Relaxed structures: Hf3ZrGe4Sb4

Hydrostatic pressure was applied to Hf3ZrGe4Sb4. The atoms and the lattice relaxed at each pressure.

Hf3ZrGe4Sb4 (I4mm), relaxed in r2SCAN (our DFT code):
{"group": "I4mm", "cell": {"a": 5.384, "c": 17.25}, "sites": [["Ge", "8c", 0.2491, 0.2491, 0.2496], ["Hf", "2a", 0, 0, 0.3745], ["Hf", "4b", 0, 0.5, 0.1255], ["Sb", "2a", 0, 0, 0.0566], ["Sb", "2a", 0, 0, 0.5567], ["Sb", "4b", 0, 0.5, 0.4441], ["Zr", "2a", 0, 0, 0.8746]]}

Hf3ZrGe4Sb4 (I4mm), relaxed in PBEsol (our DFT code):
{"group": "I4mm", "cell": {"a": 5.34, "c": 17.075}, "sites": [["Ge", "8c", 0.2494, 0.2494, 0.2497], ["Hf", "2a", 0, 0, 0.3747], ["Hf", "4b", 0, 0.5, 0.1253], ["Sb", "2a", 0, 0, 0.0563], ["Sb", "2a", 0, 0, 0.5565], ["Sb", "4b", 0, 0.5, 0.4441], ["Zr", "2a", 0, 0, 0.8748]]}

Hf3ZrGe4Sb4 (I4mm), relaxed in LDA (VASP):
{"group": "I4mm", "cell": {"a": 5.315, "c": 16.953}, "sites": [["Ge", "8c", 0.2493, 0.2493, 0.2496], ["Hf", "2a", 0, 0, 0.3748], ["Hf", "4b", 0, 0.5, 0.1251], ["Sb", "2a", 0, 0, 0.0569], ["Sb", "2a", 0, 0, 0.5569], ["Sb", "4b", 0, 0.5, 0.4439], ["Zr", "2a", 0, 0, 0.8749]]}

Hf3ZrGe4Sb4 (I4mm), relaxed in MS1 (VASP):
{"group": "I4mm", "cell": {"a": 5.354, "c": 17.102}, "sites": [["Ge", "8c", 0.2493, 0.2493, 0.2496], ["Hf", "2a", 0, 0, 0.3745], ["Hf", "4b", 0, 0.5, 0.1254], ["Sb", "2a", 0, 0, 0.0565], ["Sb", "2a", 0, 0, 0.5563], ["Sb", "4b", 0, 0.5, 0.4444], ["Zr", "2a", 0, 0, 0.8747]]}

Hf3ZrGe4Sb4 (I4mm), relaxed in r2SCAN+SOC (our DFT code):
{"group": "I4mm", "cell": {"a": 5.383, "c": 17.248}, "sites": [["Ge", "8c", 0.2491, 0.2491, 0.2496], ["Hf", "2a", 0, 0, 0.3745], ["Hf", "4b", 0, 0.5, 0.1255], ["Sb", "2a", 0, 0, 0.0567], ["Sb", "2a", 0, 0, 0.5569], ["Sb", "4b", 0, 0.5, 0.444], ["Zr", "2a", 0, 0, 0.8746]]}

Hf3ZrGe4Sb4 (I4mm), relaxed in HSE06 (our DFT code):
{"group": "I4mm", "cell": {"a": 5.363, "c": 17.237}, "sites": [["Ge", "8c", 0.2495, 0.2495, 0.2498], ["Hf", "2a", 0, 0, 0.375], ["Hf", "4b", 0, 0.5, 0.125], ["Sb", "2a", 0, 0, 0.0558], ["Sb", "2a", 0, 0, 0.5562], ["Sb", "4b", 0, 0.5, 0.4443], ["Zr", "2a", 0, 0, 0.875]]}

Hf3ZrGe4Sb4 (I4mm), relaxed in HISS (our DFT code):
{"group": "I4mm", "cell": {"a": 5.342, "c": 17.215}, "sites": [["Ge", "8c", 0.2494, 0.2494, 0.2498], ["Hf", "2a", 0, 0, 0.375], ["Hf", "4b", 0, 0.5, 0.1251], ["Sb", "2a", 0, 0, 0.0557], ["Sb", "2a", 0, 0, 0.556], ["Sb", "4b", 0, 0.5, 0.4446], ["Zr", "2a", 0, 0, 0.875]]}

Hf3ZrGe4Sb4 (I4mm), relaxed in AM05 (SIESTA):
{"group": "I4mm", "cell": {"a": 5.36, "c": 17.112}, "sites": [["Ge", "8c", 0.2495, 0.2495, 0.2496], ["Hf", "2a", 0, 0, 0.3745], ["Hf", "4b", 0, 0.5, 0.1254], ["Sb", "2a", 0, 0, 0.0569], ["Sb", "2a", 0, 0, 0.557], ["Sb", "4b", 0, 0.5, 0.4438], ["Zr", "2a", 0, 0, 0.8747]]}

Hf3ZrGe4Sb4 (I4mm), at 1 GPa, relaxed in r2SCAN (our DFT code):
{"group": "I4mm", "cell": {"a": 5.366, "c": 17.205}, "sites": [["Ge", "8c", 0.2491, 0.2491, 0.2496], ["Hf", "2a", 0, 0, 0.3745], ["Hf", "4b", 0, 0.5, 0.1254], ["Sb", "2a", 0, 0, 0.0564], ["Sb", "2a", 0, 0, 0.5566], ["Sb", "4b", 0, 0.5, 0.4443], ["Zr", "2a", 0, 0, 0.8746]]}

Hf3ZrGe4Sb4 (I4mm), at 1 GPa, relaxed in PBEsol (our DFT code):
{"group": "I4mm", "cell": {"a": 5.324, "c": 17.028}, "sites": [["Ge", "8c", 0.2494, 0.2494, 0.2497], ["Hf", "2a", 0, 0, 0.3747], ["Hf", "4b", 0, 0.5, 0.1253], ["Sb", "2a", 0, 0, 0.0562], ["Sb", "2a", 0, 0, 0.5564], ["Sb", "4b", 0, 0.5, 0.4442], ["Zr", "2a", 0, 0, 0.8748]]}

Hf3ZrGe4Sb4 (I4mm), at 1 GPa, relaxed in r2SCAN+SOC (our DFT code):
{"group": "I4mm", "cell": {"a": 5.366, "c": 17.198}, "sites": [["Ge", "8c", 0.2491, 0.2491, 0.2496], ["Hf", "2a", 0, 0, 0.3745], ["Hf", "4b", 0, 0.5, 0.1255], ["Sb", "2a", 0, 0, 0.0565], ["Sb", "2a", 0, 0, 0.5567], ["Sb", "4b", 0, 0.5, 0.4442], ["Zr", "2a", 0, 0, 0.8746]]}

Hf3ZrGe4Sb4 (I4mm), at 1 GPa, relaxed in HSE06 (our DFT code):
{"group": "I4mm", "cell": {"a": 5.347, "c": 17.187}, "sites": [["Ge", "8c", 0.2495, 0.2495, 0.2498], ["Hf", "2a", 0, 0, 0.375], ["Hf", "4b", 0, 0.5, 0.125], ["Sb", "2a", 0, 0, 0.0558], ["Sb", "2a", 0, 0, 0.556], ["Sb", "4b", 0, 0.5, 0.4444], ["Zr", "2a", 0, 0, 0.8751]]}

Hf3ZrGe4Sb4 (I4mm), at 1 GPa, relaxed in HISS (our DFT code):
{"group": "I4mm", "cell": {"a": 5.326, "c": 17.169}, "sites": [["Ge", "8c", 0.2494, 0.2494, 0.2498], ["Hf", "2a", 0, 0, 0.375], ["Hf", "4b", 0, 0.5, 0.1251], ["Sb", "2a", 0, 0, 0.0556], ["Sb", "2a", 0, 0, 0.5559], ["Sb", "4b", 0, 0.5, 0.4447], ["Zr", "2a", 0, 0, 0.875]]}

Hf3ZrGe4Sb4 (I4mm), at 2 GPa, relaxed in r2SCAN (our DFT code):
{"group": "I4mm", "cell": {"a": 5.349, "c": 17.156}, "sites": [["Ge", "8c", 0.2492, 0.2492, 0.2496], ["Hf", "2a", 0, 0, 0.3746], ["Hf", "4b", 0, 0.5, 0.1254], ["Sb", "2a", 0, 0, 0.0562], ["Sb", "2a", 0, 0, 0.5564], ["Sb", "4b", 0, 0.5, 0.4444], ["Zr", "2a", 0, 0, 0.8746]]}

Hf3ZrGe4Sb4 (I4mm), at 2 GPa, relaxed in PBEsol (our DFT code):
{"group": "I4mm", "cell": {"a": 5.308, "c": 16.987}, "sites": [["Ge", "8c", 0.2494, 0.2494, 0.2497], ["Hf", "2a", 0, 0, 0.3747], ["Hf", "4b", 0, 0.5, 0.1252], ["Sb", "2a", 0, 0, 0.0561], ["Sb", "2a", 0, 0, 0.5563], ["Sb", "4b", 0, 0.5, 0.4444], ["Zr", "2a", 0, 0, 0.8748]]}

Hf3ZrGe4Sb4 (I4mm), at 2 GPa, relaxed in r2SCAN+SOC (our DFT code):
{"group": "I4mm", "cell": {"a": 5.349, "c": 17.15}, "sites": [["Ge", "8c", 0.2491, 0.2491, 0.2496], ["Hf", "2a", 0, 0, 0.3745], ["Hf", "4b", 0, 0.5, 0.1254], ["Sb", "2a", 0, 0, 0.0564], ["Sb", "2a", 0, 0, 0.5566], ["Sb", "4b", 0, 0.5, 0.4443], ["Zr", "2a", 0, 0, 0.8746]]}

Hf3ZrGe4Sb4 (I4mm), at 2 GPa, relaxed in HSE06 (our DFT code):
{"group": "I4mm", "cell": {"a": 5.332, "c": 17.141}, "sites": [["Ge", "8c", 0.2495, 0.2495, 0.2498], ["Hf", "2a", 0, 0, 0.375], ["Hf", "4b", 0, 0.5, 0.125], ["Sb", "2a", 0, 0, 0.0557], ["Sb", "2a", 0, 0, 0.5559], ["Sb", "4b", 0, 0.5, 0.4445], ["Zr", "2a", 0, 0, 0.8751]]}

Hf3ZrGe4Sb4 (I4mm), at 2 GPa, relaxed in HISS (our DFT code):
{"group": "I4mm", "cell": {"a": 5.311, "c": 17.124}, "sites": [["Ge", "8c", 0.2494, 0.2494, 0.2498], ["Hf", "2a", 0, 0, 0.375], ["Hf", "4b", 0, 0.5, 0.1251], ["Sb", "2a", 0, 0, 0.0555], ["Sb", "2a", 0, 0, 0.5558], ["Sb", "4b", 0, 0.5, 0.4447], ["Zr", "2a", 0, 0, 0.875]]}

Hf3ZrGe4Sb4 (I4mm), at 3 GPa, relaxed in r2SCAN (our DFT code):
{"group": "I4mm", "cell": {"a": 5.334, "c": 17.11}, "sites": [["Ge", "8c", 0.2492, 0.2492, 0.2496], ["Hf", "2a", 0, 0, 0.3746], ["Hf", "4b", 0, 0.5, 0.1254], ["Sb", "2a", 0, 0, 0.0561], ["Sb", "2a", 0, 0, 0.5563], ["Sb", "4b", 0, 0.5, 0.4445], ["Zr", "2a", 0, 0, 0.8747]]}

Hf3ZrGe4Sb4 (I4mm), at 3 GPa, relaxed in PBEsol (our DFT code):
{"group": "I4mm", "cell": {"a": 5.294, "c": 16.942}, "sites": [["Ge", "8c", 0.2494, 0.2494, 0.2497], ["Hf", "2a", 0, 0, 0.3747], ["Hf", "4b", 0, 0.5, 0.1252], ["Sb", "2a", 0, 0, 0.056], ["Sb", "2a", 0, 0, 0.5562], ["Sb", "4b", 0, 0.5, 0.4444], ["Zr", "2a", 0, 0, 0.8748]]}

Hf3ZrGe4Sb4 (I4mm), at 3 GPa, relaxed in r2SCAN+SOC (our DFT code):
{"group": "I4mm", "cell": {"a": 5.334, "c": 17.105}, "sites": [["Ge", "8c", 0.2492, 0.2492, 0.2496], ["Hf", "2a", 0, 0, 0.3745], ["Hf", "4b", 0, 0.5, 0.1254], ["Sb", "2a", 0, 0, 0.0563], ["Sb", "2a", 0, 0, 0.5564], ["Sb", "4b", 0, 0.5, 0.4444], ["Zr", "2a", 0, 0, 0.8746]]}

Hf3ZrGe4Sb4 (I4mm), at 3 GPa, relaxed in HSE06 (our DFT code):
{"group": "I4mm", "cell": {"a": 5.317, "c": 17.097}, "sites": [["Ge", "8c", 0.2495, 0.2495, 0.2498], ["Hf", "2a", 0, 0, 0.375], ["Hf", "4b", 0, 0.5, 0.125], ["Sb", "2a", 0, 0, 0.0556], ["Sb", "2a", 0, 0, 0.5558], ["Sb", "4b", 0, 0.5, 0.4446], ["Zr", "2a", 0, 0, 0.8751]]}

Hf3ZrGe4Sb4 (I4mm), at 3 GPa, relaxed in HISS (our DFT code):
{"group": "I4mm", "cell": {"a": 5.296, "c": 17.081}, "sites": [["Ge", "8c", 0.2494, 0.2494, 0.2498], ["Hf", "2a", 0, 0, 0.375], ["Hf", "4b", 0, 0.5, 0.1251], ["Sb", "2a", 0, 0, 0.0554], ["Sb", "2a", 0, 0, 0.5557], ["Sb", "4b", 0, 0.5, 0.4448], ["Zr", "2a", 0, 0, 0.875]]}

Hf3ZrGe4Sb4 (I4mm), at 4 GPa, relaxed in r2SCAN (our DFT code):
{"group": "I4mm", "cell": {"a": 5.319, "c": 17.067}, "sites": [["Ge", "8c", 0.2492, 0.2492, 0.2496], ["Hf", "2a", 0, 0, 0.3746], ["Hf", "4b", 0, 0.5, 0.1254], ["Sb", "2a", 0, 0, 0.056], ["Sb", "2a", 0, 0, 0.5562], ["Sb", "4b", 0, 0.5, 0.4446], ["Zr", "2a", 0, 0, 0.8747]]}

Hf3ZrGe4Sb4 (I4mm), at 4 GPa, relaxed in PBEsol (our DFT code):
{"group": "I4mm", "cell": {"a": 5.279, "c": 16.898}, "sites": [["Ge", "8c", 0.2495, 0.2495, 0.2497], ["Hf", "2a", 0, 0, 0.3747], ["Hf", "4b", 0, 0.5, 0.1252], ["Sb", "2a", 0, 0, 0.056], ["Sb", "2a", 0, 0, 0.5561], ["Sb", "4b", 0, 0.5, 0.4445], ["Zr", "2a", 0, 0, 0.8749]]}

Hf3ZrGe4Sb4 (I4mm), at 4 GPa, relaxed in LDA (VASP):
{"group": "I4mm", "cell": {"a": 5.259, "c": 16.784}, "sites": [["Ge", "8c", 0.2493, 0.2493, 0.2496], ["Hf", "2a", 0, 0, 0.3749], ["Hf", "4b", 0, 0.5, 0.1251], ["Sb", "2a", 0, 0, 0.0565], ["Sb", "2a", 0, 0, 0.5566], ["Sb", "4b", 0, 0.5, 0.4442], ["Zr", "2a", 0, 0, 0.875]]}

Hf3ZrGe4Sb4 (I4mm), at 4 GPa, relaxed in MS1 (VASP):
{"group": "I4mm", "cell": {"a": 5.292, "c": 16.934}, "sites": [["Ge", "8c", 0.2492, 0.2492, 0.2496], ["Hf", "2a", 0, 0, 0.3744], ["Hf", "4b", 0, 0.5, 0.1254], ["Sb", "2a", 0, 0, 0.0561], ["Sb", "2a", 0, 0, 0.5559], ["Sb", "4b", 0, 0.5, 0.4447], ["Zr", "2a", 0, 0, 0.8747]]}

Hf3ZrGe4Sb4 (I4mm), at 4 GPa, relaxed in r2SCAN+SOC (our DFT code):
{"group": "I4mm", "cell": {"a": 5.319, "c": 17.061}, "sites": [["Ge", "8c", 0.2492, 0.2492, 0.2496], ["Hf", "2a", 0, 0, 0.3745], ["Hf", "4b", 0, 0.5, 0.1254], ["Sb", "2a", 0, 0, 0.0562], ["Sb", "2a", 0, 0, 0.5563], ["Sb", "4b", 0, 0.5, 0.4446], ["Zr", "2a", 0, 0, 0.8746]]}

Hf3ZrGe4Sb4 (I4mm), at 4 GPa, relaxed in HSE06 (our DFT code):
{"group": "I4mm", "cell": {"a": 5.302, "c": 17.054}, "sites": [["Ge", "8c", 0.2495, 0.2495, 0.2498], ["Hf", "2a", 0, 0, 0.375], ["Hf", "4b", 0, 0.5, 0.125], ["Sb", "2a", 0, 0, 0.0555], ["Sb", "2a", 0, 0, 0.5557], ["Sb", "4b", 0, 0.5, 0.4447], ["Zr", "2a", 0, 0, 0.8751]]}

Hf3ZrGe4Sb4 (I4mm), at 4 GPa, relaxed in HISS (our DFT code):
{"group": "I4mm", "cell": {"a": 5.283, "c": 17.039}, "sites": [["Ge", "8c", 0.2494, 0.2494, 0.2498], ["Hf", "2a", 0, 0, 0.375], ["Hf", "4b", 0, 0.5, 0.1251], ["Sb", "2a", 0, 0, 0.0553], ["Sb", "2a", 0, 0, 0.5556], ["Sb", "4b", 0, 0.5, 0.4449], ["Zr", "2a", 0, 0, 0.875]]}

Hf3ZrGe4Sb4 (I4mm), at 4 GPa, relaxed in AM05 (SIESTA):
{"group": "I4mm", "cell": {"a": 5.299, "c": 16.928}, "sites": [["Ge", "8c", 0.2494, 0.2494, 0.2496], ["Hf", "2a", 0, 0, 0.3745], ["Hf", "4b", 0, 0.5, 0.1254], ["Sb", "2a", 0, 0, 0.0565], ["Sb", "2a", 0, 0, 0.5566], ["Sb", "4b", 0, 0.5, 0.4442], ["Zr", "2a", 0, 0, 0.8746]]}
